Relaxed point defects in Ca3Hf2O7 (Cmc21)

Each is one defect in a periodic cell, named by the atoms that it adds and removes. Nearby atoms may have rearranged, and its site needn't be the most stable one. Unless it was free, the lattice is the bulk crystal's, which may come from another functional.

One interstitial H atom (Ca24HHf16O56, charge +1), loosely relaxed in r2SCAN:
97
Lattice="0 0 11.5135 9.8961 2.8012 5.7567 0 11.2048 5.7567" pbc="T T T"
Ca 3.823 1.217 2.43
O 0.037 4.783 2.672
Ca 0.015 1.443 3.146
H 4.068 2.791 4.124
O 2.495 5.815 4.114
O 1.518 3.103 4.608
O 0.009 6.448 5.513
O 0.003 0.834 5.553
Hf 1.984 1.415 5.715
Hf 7.894 4.206 5.747
Ca 3.782 4.325 5.669
Hf 1.98 7.032 5.744
O 3.968 2.017 5.783
O 5.946 4.761 6.029
O 3.964 7.509 6.002
Ca 0 9.766 6.025
O 7.509 2.53 6.919
O 2.376 10.929 6.907
O 2.325 5.41 7.004
O 1.617 2.539 7.46
O 8.339 5.331 7.482
O 1.565 8.139 7.47
Ca 3.802 1.461 8.279
Ca 6.122 4.263 8.345
Ca 3.789 7.077 8.348
Ca 6.123 9.833 8.32
Hf 1.974 4.217 8.645
Hf 7.896 7.007 8.631
Hf 1.969 9.8 8.625
O 3.965 3.701 8.781
O 3.961 9.347 8.826
Ca 0.008 1.457 8.898
O 5.938 6.514 8.866
O 5.948 12.067 8.851
O 7.516 3.068 9.806
O 7.543 8.692 9.789
O 2.345 11.501 9.772
O 2.428 5.852 9.858
O 8.327 11.492 10.345
O 1.585 3.105 10.369
O 8.304 5.887 10.358
O 1.609 8.663 10.355
Ca 3.81 4.157 11.156
Ca 6.094 6.95 11.218
Ca 3.816 9.765 11.173
Ca 6.121 12.557 11.179
O -0.001 0.861 11.301
O 0.024 6.434 11.326
Hf 1.988 1.409 11.481
Hf 7.904 4.193 11.493
Hf 2.026 6.987 11.531
Hf 7.905 9.805 11.497
O 3.971 1.917 11.716
O 5.927 4.707 11.739
O 3.977 7.553 11.745
O 5.941 10.328 11.729
Ca 9.859 6.964 11.813
O 7.499 2.531 12.683
O 7.53 8.12 12.671
O 2.453 10.976 12.674
O 2.534 5.326 12.78
O 1.626 2.536 13.243
O 8.299 5.311 13.24
O 1.596 8.132 13.239
O 8.315 10.919 13.228
Ca 6.124 4.237 14.064
Ca 3.801 7.078 14.099
Ca 6.094 9.862 14.068
O 9.881 7.554 14.208
O 0.01 10.37 14.158
O 9.887 13.165 14.172
Hf 1.936 4.205 14.426
Hf 7.883 7.005 14.383
Hf 2.013 9.835 14.363
Hf 7.895 12.607 14.363
O 5.918 6.457 14.611
O 3.971 9.31 14.631
O 5.926 12.096 14.597
Ca 9.888 9.862 14.677
O 4.027 3.42 14.864
O 2.372 11.521 15.53
O 7.5 3.081 15.561
O 7.502 8.681 15.558
O 8.294 5.888 16.114
O 1.597 8.699 16.097
O 8.321 11.475 16.097
Ca 6.106 12.558 16.934
Ca 6.102 6.98 16.957
Ca 3.812 9.749 16.955
Hf 7.907 9.799 17.252
Ca 9.854 6.932 17.54
O 5.94 10.322 17.507
Ca 9.894 12.529 17.537
O 7.544 8.121 18.435
O 8.321 10.937 18.974
Hf 7.903 12.615 20.125
Ca 9.864 9.909 20.419

One interstitial H atom (Ca24HHf16O56, charge -1), loosely relaxed in r2SCAN:
97
Lattice="0 0 11.5135 9.8961 2.8012 5.7567 0 11.2048 5.7567" pbc="T T T"
Ca 3.792 1.459 2.551
O 1.575 3.085 4.609
O 6.016 4.399 5.209
O 0.014 0.848 5.548
Ca 3.801 4.191 5.508
Hf 2.004 1.396 5.741
Hf 7.933 4.16 5.687
Hf 1.973 7.015 5.744
O 3.91 7.584 5.884
O 3.96 1.95 6.009
Ca 0.012 4.167 6.069
O 7.49 2.538 6.905
O 2.25 5.322 6.912
O 2.399 10.926 6.928
H 4.889 5.496 7.021
O 8.092 5.333 7.431
O 1.589 2.518 7.487
O 1.548 8.144 7.464
Ca 3.792 1.434 8.32
Ca 3.872 6.981 8.265
Ca 6.082 9.893 8.328
Ca 6.034 4.307 8.396
O 9.843 7.524 8.414
Hf 1.99 4.201 8.647
Hf 2.008 9.807 8.618
Hf 7.835 7.031 8.661
O 3.967 9.272 8.845
Ca 0.001 1.402 8.895
O 3.935 3.637 8.939
Ca 9.81 4.29 8.939
O 5.949 12.178 8.853
O 5.935 6.509 9.109
O 7.528 3.112 9.792
O 2.406 5.888 9.798
O 7.512 8.732 9.79
O 2.428 11.471 9.817
O 1.562 3.089 10.382
O 8.342 5.874 10.363
O 1.587 8.685 10.356
O 8.308 11.508 10.351
Ca 3.803 9.74 11.191
Ca 6.07 12.609 11.181
O 0.023 0.816 11.32
Ca 3.799 4.153 11.259
Ca 6.095 6.924 11.343
O 9.867 9.267 11.279
Hf 1.988 1.396 11.504
Hf 7.894 4.2 11.549
Hf 1.993 6.99 11.499
Hf 7.889 9.823 11.491
O 3.95 1.915 11.75
O 5.918 10.359 11.729
Ca 0.004 4.166 11.8
O 5.937 4.668 11.796
O 3.956 7.506 11.784
Ca 9.893 12.529 11.807
O 7.6 2.449 12.603
O 2.312 5.297 12.663
O 7.534 8.168 12.701
O 2.427 10.932 12.675
O 1.533 2.499 13.245
O 8.322 5.346 13.242
O 1.618 8.092 13.247
O 8.313 10.959 13.223
Ca 3.783 7.062 14.115
Ca 6.103 9.86 14.067
O 0.049 10.321 14.08
O 9.895 7.576 14.226
O 9.895 13.189 14.202
Ca 6.095 4.254 14.32
Hf 1.969 4.195 14.391
Hf 7.907 7.029 14.418
Hf 2.005 9.801 14.359
Hf 7.891 12.636 14.38
O 3.911 3.686 14.568
O 5.932 6.545 14.599
O 3.98 9.302 14.608
O 5.929 12.103 14.619
Ca 0.013 7.033 14.664
Ca 9.873 9.874 14.681
O 7.838 3.094 15.415
O 2.328 5.889 15.544
O 7.529 8.728 15.54
O 2.373 11.483 15.554
O 8.335 5.921 16.131
O 1.553 8.701 16.093
O 8.287 11.486 16.104
Ca 3.811 9.789 16.929
Ca 6.084 12.595 16.945
Ca 6.017 6.762 17.023
O 9.877 9.256 17.071
Hf 7.86 9.786 17.264
O 5.92 10.385 17.513
Ca 9.87 12.56 17.504
O 7.388 8.125 18.455
O 8.322 10.868 19.001
Hf 7.949 12.594 20.102

One interstitial H atom (Ca60HHf40O140, atomic moments summing to 0.7 μB), loosely relaxed in r2SCAN:
241
Lattice="9.8961 2.8012 11.5135 -9.8961 2.8012 11.5135 0 -11.2048 11.5135" pbc="T T T"
O 0 -0.833 2.673
O -2.387 0.281 4.058
O 2.385 0.279 4.055
O -0.001 -4.76 5.554
O 0 0.834 5.561
Hf -1.995 1.395 5.758
Hf 1.996 1.395 5.753
Ca -0.001 -1.463 6.051
O -2.387 -0.28 6.934
O 2.385 -0.279 6.931
O -1.586 -3.084 7.488
O 1.582 -3.084 7.485
Ca -3.801 1.444 8.33
Ca 3.799 1.447 8.326
O 0.004 -6.437 8.431
O -0.002 -0.841 8.436
Hf -2.001 -1.396 8.631
Hf 1.996 -1.395 8.629
Ca -0.002 -4.14 8.926
O -3.967 -1.926 8.87
O 3.964 -1.921 8.87
O -5.929 0.875 8.869
O 5.931 0.887 8.87
Ca -0.004 1.461 8.928
O -2.389 -5.328 9.814
O 2.385 -5.322 9.81
O -2.391 0.278 9.813
O 2.383 0.279 9.807
O -1.586 -2.521 10.367
O 1.58 -2.519 10.364
Ca -3.8 -1.446 11.206
Ca 3.801 -1.442 11.203
Ca -6.097 1.352 11.205
Ca 6.091 1.375 11.203
O 0.015 -10.378 11.309
O -0.004 -4.759 11.316
O -0.007 0.838 11.313
Hf -2.005 -4.209 11.512
Hf 1.997 -4.205 11.509
Hf -2.002 1.399 11.511
Hf 1.989 1.39 11.509
O -3.97 -3.678 11.746
O -5.931 -0.883 11.746
O 5.928 -0.867 11.749
O -3.971 1.924 11.747
O 3.957 1.915 11.744
Ca 0.005 -7.05 11.801
O 3.963 -3.676 11.75
Ca -0.004 -1.458 11.804
O -2.41 -5.884 12.692
O 2.384 -5.881 12.688
O -2.391 -0.276 12.689
O 2.38 -0.284 12.684
O -7.503 2.526 12.69
O 7.502 2.536 12.696
O -1.624 -8.688 13.239
O 1.575 -8.686 13.242
O -1.587 -3.084 13.245
O 1.579 -3.084 13.244
O -8.315 -0.278 13.24
O 8.313 -0.276 13.242
O -1.59 2.523 13.244
O 1.583 2.518 13.243
Ca -3.804 -4.151 14.084
Ca 3.799 -4.154 14.087
Ca -6.098 -1.354 14.082
Ca 6.094 -1.35 14.084
Ca -3.802 1.449 14.085
Ca 3.796 1.441 14.08
O -0.005 -6.447 14.189
O -0.003 -0.837 14.191
Hf -2.007 -6.989 14.398
Hf 1.996 -6.996 14.389
Hf -2.001 -1.392 14.388
Hf 1.995 -1.394 14.387
Hf -7.898 1.409 14.388
Hf 7.898 1.408 14.389
O 3.963 -7.522 14.629
O -5.93 -4.719 14.622
O 5.926 -4.719 14.633
O -3.969 -1.918 14.627
O 3.964 -1.918 14.625
O -5.931 0.881 14.626
O 5.929 0.886 14.626
Ca -0.006 -9.739 14.694
O -3.953 -7.52 14.702
Ca -0.003 -4.143 14.686
Ca -0.004 1.466 14.681
O -2.38 -5.311 15.566
O 2.382 -5.322 15.565
O -7.51 -2.522 15.564
O 7.505 -2.518 15.566
O -2.391 0.281 15.566
O 2.384 0.28 15.564
O -1.569 -8.124 16.126
O 1.582 -8.121 16.122
O -1.586 -2.512 16.124
O 1.581 -2.517 16.12
O -8.315 0.284 16.12
O 8.312 0.285 16.122
O -1.592 3.087 16.123
O 1.578 3.086 16.121
Ca -3.802 -7.048 16.988
Ca 3.803 -7.048 16.968
Ca -6.096 -4.25 16.957
Ca 6.095 -4.249 16.972
Ca -3.804 -1.444 16.963
Ca 3.8 -1.444 16.963
Ca -6.096 1.355 16.962
Ca 6.095 1.355 16.963
O -0.002 -4.758 17.071
O -0.004 0.844 17.066
Hf -2 -4.201 17.268
Hf 1.996 -4.205 17.265
Hf -7.899 -1.408 17.262
Hf 7.897 -1.407 17.264
Hf -2.002 1.397 17.264
Hf 1.996 1.397 17.261
O -3.964 -9.289 17.51
O 3.963 -9.284 17.504
O -5.931 -6.48 17.512
O 5.928 -6.483 17.519
O -3.969 -3.679 17.505
O 3.963 -3.68 17.503
O -5.933 -0.878 17.503
O 5.929 -0.879 17.505
O -3.97 1.926 17.505
O 3.965 1.923 17.5
Ca 0.001 -7.055 17.562
Ca -0.002 -1.453 17.559
Ca -0.003 4.149 17.552
O 2.382 -5.881 18.441
O -7.506 -3.08 18.442
O 7.515 -3.079 18.444
O -2.394 -0.275 18.445
O 2.381 -0.277 18.44
O -2.387 -5.873 18.451
O -1.587 -8.683 19.004
O 1.577 -8.686 18.999
O -8.31 -5.882 18.995
O 8.316 -5.885 19.002
O -1.586 -3.079 19.002
O 1.581 -3.082 18.998
O -1.583 2.516 19
O 1.586 2.52 18.997
Ca -6.098 -6.954 19.84
Ca -3.803 -4.15 19.842
Ca 3.797 -4.152 19.842
Ca -6.099 -1.353 19.837
Ca 6.095 -1.36 19.837
Ca 3.802 1.443 19.833
Ca -3.805 1.45 19.837
Ca 6.095 -6.953 19.869
O -0.004 -6.439 19.948
O -0.006 -0.833 19.942
O 0.005 4.758 19.94
Hf -2 -6.992 20.148
Hf 1.992 -6.993 20.138
Hf -7.896 -4.194 20.139
Hf 7.906 -4.195 20.14
Hf -2.003 -1.39 20.143
Hf 1.992 -1.392 20.14
Hf -1.994 4.207 20.139
Hf 2.002 4.208 20.138
O -3.968 -7.524 20.377
O 3.957 -7.524 20.375
O -5.93 -4.72 20.385
O 5.933 -4.71 20.371
Ca -0.004 -4.139 20.439
O -3.971 -1.916 20.383
O 3.961 -1.914 20.376
Ca 0.002 1.462 20.438
O -7.504 -8.124 21.322
O 7.54 -8.128 21.316
O -2.399 -5.322 21.327
O 2.378 -5.322 21.319
O -2.394 0.284 21.323
O 2.385 0.283 21.32
O -1.585 -8.115 21.883
O 1.579 -8.123 21.875
O -8.311 -5.321 21.876
O 8.326 -5.319 21.878
O -1.595 -2.51 21.88
O 1.564 -2.511 21.868
O -1.583 3.086 21.878
O 1.587 3.084 21.875
Ca 3.744 -7.063 22.712
Ca -3.803 -7.046 22.718
Ca -6.097 -4.241 22.717
Ca 6.083 -4.234 22.692
Ca -3.803 -1.442 22.721
Ca 3.793 -1.426 22.711
O -0.013 -4.748 22.815
O -0.003 0.845 22.826
Hf -7.884 -7.006 23.021
Hf 7.948 -7.021 23.015
Hf -2.005 -4.201 23.022
Hf 1.989 -4.196 23.017
Hf -2.003 1.398 23.02
Hf 1.996 1.393 23.02
O 5.933 -6.551 23.107
O 3.944 -3.644 23.226
Ca 0.004 -7.041 23.321
O -5.928 -6.474 23.27
O -3.974 -3.674 23.264
Ca -0.005 -1.457 23.319
Ca 0.01 4.126 23.319
O -2.394 -5.876 24.203
O 2.319 -5.883 24.186
H 4.923 -5.671 24.183
O -2.392 -0.273 24.205
O 2.381 -0.274 24.202
O 1.573 -3.077 24.749
O -1.591 -3.08 24.758
Ca -6.097 -6.954 25.606
Ca 6.098 -6.963 25.618
Ca -3.803 -4.15 25.598
Ca 3.817 -4.164 25.589
O -0.007 -6.446 25.718
O -0.003 -0.839 25.708
Hf -2.004 -6.992 25.902
Hf 1.995 -6.995 25.9
Hf -2.001 -1.393 25.903
Hf 1.998 -1.398 25.897
O -3.972 -7.523 26.143
O 3.959 -7.537 26.145
Ca -0.002 -4.142 26.19
Ca -0.001 1.459 26.195
O -2.396 -5.32 27.082
O 2.392 -5.321 27.074
O -1.589 -2.516 27.638
O 1.582 -2.516 27.633
Ca -3.803 -7.044 28.479
Ca 3.802 -7.045 28.474
O 0 -4.756 28.581
Hf -2.003 -4.207 28.781
Hf 2 -4.206 28.77
Ca -0.001 -1.459 29.07
O -2.384 -5.882 29.957
O 2.389 -5.878 29.955
Ca 0.009 -4.147 31.935

One interstitial H atom (Ca24HHf16O56, charge +1), relaxed in HSE06:
97
Lattice="0 0 11.5135 9.8961 2.8012 5.7567 0 11.2048 5.7567" pbc="T T T"
Ca 3.82 1.215 2.43
O 0.032 4.782 2.67
Ca 0.012 1.44 3.141
H 4.063 2.81 4.103
O 2.495 5.81 4.111
O 1.523 3.103 4.6
O 0.009 6.45 5.514
O 0.006 0.838 5.553
Hf 1.991 1.414 5.714
Hf 7.891 4.204 5.746
Ca 3.783 4.319 5.68
Hf 1.984 7.027 5.743
O 3.967 2.019 5.798
O 5.945 4.761 6.031
O 3.964 7.507 6.003
Ca 0.002 9.767 6.019
O 7.508 2.53 6.919
O 2.379 10.929 6.908
O 2.327 5.404 7
O 1.619 2.541 7.459
O 8.334 5.333 7.481
O 1.57 8.137 7.468
Ca 3.802 1.464 8.29
Ca 6.122 4.266 8.349
Ca 3.792 7.079 8.349
Ca 6.122 9.837 8.322
Hf 1.977 4.218 8.645
Hf 7.89 7.009 8.631
Hf 1.971 9.8 8.624
O 3.965 3.701 8.784
O 3.962 9.344 8.83
O 5.946 12.068 8.85
Ca 0.007 1.455 8.892
O 5.937 6.51 8.867
O 7.514 3.068 9.805
O 7.537 8.691 9.791
O 2.348 11.498 9.772
O 2.43 5.851 9.856
O 8.321 11.492 10.345
O 1.589 3.103 10.368
O 8.299 5.886 10.356
O 1.611 8.662 10.352
Ca 3.812 4.153 11.163
Ca 6.093 6.946 11.221
Ca 3.816 9.761 11.181
Ca 6.117 12.555 11.183
O -0.001 0.865 11.303
O 0.023 6.437 11.328
Hf 1.99 1.406 11.481
Hf 7.905 4.191 11.492
Hf 2.028 6.987 11.529
Hf 7.902 9.804 11.496
O 3.97 1.916 11.719
O 5.931 4.708 11.74
O 3.977 7.553 11.743
O 5.941 10.33 11.729
Ca 9.861 6.965 11.807
O 7.499 2.532 12.682
O 7.526 8.122 12.672
O 2.455 10.977 12.677
O 2.532 5.327 12.777
O 1.626 2.538 13.242
O 8.299 5.315 13.237
O 1.601 8.131 13.239
O 8.311 10.92 13.228
Ca 6.138 4.245 14.066
Ca 3.803 7.078 14.101
Ca 6.093 9.868 14.071
O 9.883 7.552 14.208
O 0.011 10.367 14.162
O 9.888 13.163 14.173
Hf 1.927 4.212 14.42
Hf 7.883 7.009 14.381
Hf 2.016 9.835 14.363
Hf 7.893 12.609 14.363
O 5.923 6.457 14.611
O 3.972 9.306 14.632
O 5.926 12.097 14.599
Ca 9.887 9.86 14.674
O 4.029 3.431 14.849
O 2.375 11.516 15.535
O 7.501 3.081 15.561
O 7.498 8.679 15.56
O 8.292 5.887 16.112
O 1.602 8.695 16.096
O 8.316 11.475 16.097
Ca 6.106 12.554 16.938
Ca 6.099 6.973 16.96
Ca 3.814 9.742 16.959
Hf 7.905 9.798 17.252
Ca 9.853 6.935 17.532
O 5.94 10.322 17.507
Ca 9.894 12.533 17.533
O 7.536 8.123 18.436
O 8.317 10.937 18.974
Hf 7.901 12.617 20.124
Ca 9.863 9.91 20.417

One interstitial H atom (Ca24HHf16O56, atomic moments summing to 0.6 μB), loosely relaxed in HSE06:
97
Lattice="0 0 11.5135 9.8961 2.8012 5.7567 0 11.2048 5.7567" pbc="T T T"
Ca 3.804 1.452 2.569
O 1.586 3.08 4.595
Ca 3.744 4.13 5.433
Hf 1.992 1.383 5.74
Hf 7.934 4.185 5.739
Hf 1.991 7.004 5.736
O 5.924 4.661 5.832
O 3.941 7.559 5.943
O 3.952 1.913 5.982
Ca 0.007 4.166 6.036
Ca 0.013 9.725 6.04
O 7.487 2.542 6.938
O 2.322 5.319 6.906
H 4.942 5.516 6.894
O 2.382 10.928 6.919
O 1.59 2.517 7.475
O 8.253 5.315 7.476
O 1.571 8.13 7.464
Ca 3.803 1.445 8.317
Ca 3.83 7.041 8.312
Ca 6.083 9.864 8.324
Ca 6.096 4.241 8.352
O 9.882 7.551 8.42
Hf 1.996 4.207 8.623
Hf 7.881 7.016 8.636
Hf 2 9.809 8.616
Ca 0.008 1.456 8.899
O 3.954 3.67 8.877
Ca 9.879 4.264 8.922
Ca 0.001 7.063 8.908
O 3.958 9.284 8.861
O 5.932 12.095 8.865
O 5.943 6.481 8.954
O 7.505 3.078 9.814
O 2.394 5.883 9.794
O 7.51 8.697 9.798
O 2.384 11.48 9.797
O 1.58 8.682 10.348
O 1.575 3.081 10.355
O 8.322 5.883 10.365
O 8.301 11.5 10.364
Ca 3.807 4.155 11.21
Ca 6.085 6.948 11.244
Ca 3.808 9.754 11.2
Ca 6.084 12.571 11.2
O 0 0.826 11.302
O 9.893 3.637 11.306
O 9.884 9.262 11.292
Hf 2.001 1.397 11.497
Hf 7.895 4.197 11.515
Hf 1.997 6.996 11.495
Hf 7.89 9.807 11.497
O 3.956 1.92 11.744
O 5.929 10.332 11.746
O 5.933 4.713 11.76
O 3.953 7.524 11.752
O 7.512 2.517 12.679
O 2.365 5.316 12.667
O 7.522 8.134 12.683
O 2.383 10.921 12.672
O 1.567 2.512 13.23
O 8.306 5.32 13.243
O 1.586 8.119 13.23
O 8.303 10.931 13.237
Ca 6.084 4.26 14.115
Ca 3.795 7.058 14.085
Ca 6.089 9.859 14.08
O 9.892 7.561 14.201
O 9.89 13.169 14.186
Hf 1.986 4.206 14.366
Hf 7.903 7.013 14.378
Hf 1.99 9.81 14.372
Hf 7.893 12.614 14.382
O 3.945 3.682 14.605
O 5.932 6.5 14.602
O 3.957 9.293 14.613
O 5.93 12.088 14.626
O 7.528 3.076 15.555
O 2.37 5.877 15.55
O 7.492 8.676 15.568
O 2.38 11.486 15.553
O 8.311 5.885 16.116
O 1.572 8.688 16.097
O 8.3 11.485 16.115
Ca 6.081 6.972 16.927
Ca 3.801 9.777 16.944
Ca 6.089 12.561 16.962
O 9.889 9.249 17.06
Hf 7.888 9.798 17.261
Ca 9.894 6.96 17.539
O 5.929 10.333 17.501
Ca 9.887 12.546 17.544
O 7.477 8.124 18.444
O 8.303 10.914 18.996
O 9.894 13.164 19.927
Hf 7.898 12.612 20.133
Ca 9.891 9.857 20.423

One interstitial H atom (Ca24HHf16O56, charge -1), relaxed in HSE06:
97
Lattice="0 0 11.5135 9.8961 2.8012 5.7567 0 11.2048 5.7567" pbc="T T T"
Ca 3.794 1.464 2.556
O 1.578 3.082 4.606
O 6.01 4.407 5.22
O 0.014 0.847 5.548
Ca 3.8 4.186 5.513
Hf 2.006 1.394 5.741
Hf 7.927 4.162 5.687
Hf 1.974 7.013 5.744
O 3.909 7.582 5.887
O 3.958 1.948 6.009
Ca 0.014 4.17 6.061
O 7.486 2.54 6.908
O 2.249 5.322 6.911
O 2.401 10.926 6.928
H 4.883 5.51 7.026
O 8.09 5.334 7.432
O 1.589 2.516 7.486
O 1.552 8.144 7.463
Ca 3.794 1.44 8.322
Ca 3.872 6.986 8.273
Ca 6.085 9.896 8.33
Ca 6.036 4.313 8.411
O 9.846 7.521 8.413
O -0.001 10.382 8.444
Hf 1.993 4.203 8.644
Hf 2.011 9.808 8.617
Hf 7.834 7.034 8.659
O 3.969 9.274 8.847
O 3.936 3.636 8.94
Ca 9.814 4.285 8.932
O 5.949 12.176 8.858
O 5.937 6.516 9.108
O 7.527 3.107 9.795
O 2.404 5.886 9.8
O 7.515 8.734 9.786
O 2.429 11.471 9.816
O 1.565 3.086 10.379
O 8.34 5.873 10.361
O 1.589 8.684 10.355
O 8.304 11.507 10.351
Ca 3.805 9.736 11.196
Ca 6.068 12.608 11.186
O 0.022 0.819 11.322
Ca 3.799 4.145 11.261
Ca 6.089 6.918 11.34
O 9.867 9.271 11.28
Hf 1.99 1.395 11.503
Hf 7.894 4.196 11.547
Hf 1.997 6.988 11.499
Hf 7.887 9.822 11.489
O 5.918 10.358 11.728
O 3.952 1.913 11.753
Ca 0.005 4.166 11.794
O 5.938 4.667 11.796
O 3.955 7.508 11.787
Ca 9.895 12.531 11.801
O 7.59 2.452 12.608
O 2.319 5.3 12.664
O 7.528 8.165 12.696
O 2.428 10.932 12.675
O 1.538 2.499 13.244
O 8.315 5.346 13.239
O 1.619 8.095 13.243
O 8.309 10.957 13.222
Ca 3.783 7.07 14.119
Ca 6.1 9.865 14.069
O 0.046 10.318 14.08
O 9.893 7.572 14.224
Ca 6.097 4.261 14.325
Hf 1.974 4.196 14.389
Hf 7.903 7.03 14.416
Hf 2.005 9.803 14.359
Hf 7.89 12.635 14.378
O 3.914 3.686 14.565
Ca 9.892 4.202 14.647
O 5.93 6.547 14.595
O 3.978 9.305 14.608
O 5.93 12.102 14.62
Ca 0.011 7.031 14.659
Ca 9.874 9.87 14.675
O 7.833 3.089 15.42
O 2.332 5.887 15.543
O 7.524 8.728 15.539
O 2.374 11.483 15.554
O 8.333 5.922 16.13
O 1.555 8.698 16.09
O 8.288 11.484 16.101
Ca 3.812 9.781 16.934
Ca 6.018 6.767 17.025
Ca 6.086 12.587 16.95
O 9.879 9.257 17.071
Hf 7.861 9.785 17.262
O 5.923 10.382 17.513
Ca 9.87 12.56 17.501
O 7.394 8.128 18.453
O 8.319 10.869 18.999
Hf 7.947 12.595 20.102
